Relaxed crystal structures

LaOs3B2 (P6/mmm), relaxed in r2SCAN:
{"group": "P6/mmm", "cell": {"a": 5.638, "c": 3.013}, "sites": [["La", "1a", 0, 0, 0], ["Os", "3g", 0.5, 0, 0.5], ["B", "2c", "1/3", "2/3", 0]]}

LaCo3B2 (P6/mmm), relaxed in r2SCAN:
{"group": "P6/mmm", "cell": {"a": 5.176, "c": 2.932}, "sites": [["La", "1a", 0, 0, 0], ["Co", "3g", 0.5, 0, 0.5], ["B", "2c", "1/3", "2/3", 0]]}

LaIr2B3 (P6/mmm), relaxed in r2SCAN:
{"group": "P6/mmm", "cell": {"a": 5.832, "c": 2.762}, "sites": [["La", "1a", 0, 0, 0], ["B", "3g", 0.5, 0, 0.5], ["Ir", "2c", "1/3", "2/3", 0]]}

LaIr3Be2 (P6/mmm), relaxed in r2SCAN:
{"group": "P6/mmm", "cell": {"a": 5.478, "c": 3.474}, "sites": [["La", "1a", 0, 0, 0], ["Ir", "3g", 0.5, 0, 0.5], ["Be", "2c", "1/3", "2/3", 0]]}
